Relaxed point defects in BeZn2S3 (Cc)

Each is one defect in a periodic cell, named by the atoms that it adds and removes. Nearby atoms may have rearranged, and its site needn't be the most stable one. Unless it was free, the lattice is the bulk crystal's, which may come from another functional.

P in place of one S atom (Be8PS23Zn16, charge +1, atomic moments summing to 1.3 μB), relaxed in r2SCAN+rVV10:
48
Lattice="3.647 -6.3521 -6.0124 3.647 6.3521 -6.0124 7.3571 0 6.0511" pbc="T T T"
S 7.196 -0.45 -9.853
Zn 9.115 0.533 -8.965
Be 5.526 0.595 -8.971
S 7.454 -2.698 -6.761
S 5.386 0.472 -6.834
S 12.925 0.457 -6.692
S 9.132 0.663 -6.645
Zn 5.512 -3.724 -6.07
Zn 10.966 -0.621 -6.056
Be 3.665 -0.49 -6.015
Zn 7.273 -0.546 -5.963
Zn 5.517 2.648 -6.045
Be 9.154 2.685 -6.004
S 3.558 -0.422 -3.857
S 5.626 -3.67 -3.761
S 9.028 -3.662 -3.832
S 9.075 2.726 -3.834
S 7.314 -0.686 -3.656
P 11.199 -0.449 -3.701
S 5.64 2.683 -3.749
S 7.306 5.661 -3.652
S 12.858 2.562 -3.644
Be 7.318 -2.701 -2.995
Zn 10.932 -2.692 -2.988
Zn 3.724 -2.591 -3.042
Zn 9.13 0.565 -3.02
Zn 3.705 3.72 -3.046
Be 7.314 3.66 -2.995
Zn 5.465 0.539 -2.949
Zn 10.987 3.719 -2.929
S 1.708 0.452 -0.851
S 7.229 -2.733 -0.828
S 7.22 3.578 -0.835
S 3.813 -2.696 -0.746
S 10.994 -2.492 -0.669
S 9.313 0.459 -0.735
S 5.469 0.651 -0.646
S 10.987 3.845 -0.625
Zn 7.346 -0.56 -0.027
Zn 3.61 -0.544 0.046
Be 5.483 2.651 0.005
Be 11 5.847 0.041
Zn 9.14 -3.706 0.058
Zn 9.148 2.631 0.052
S 7.477 -0.477 2.281
S 9.181 2.513 2.361
Zn 5.527 0.516 3.006
Be 9.169 0.498 3.037
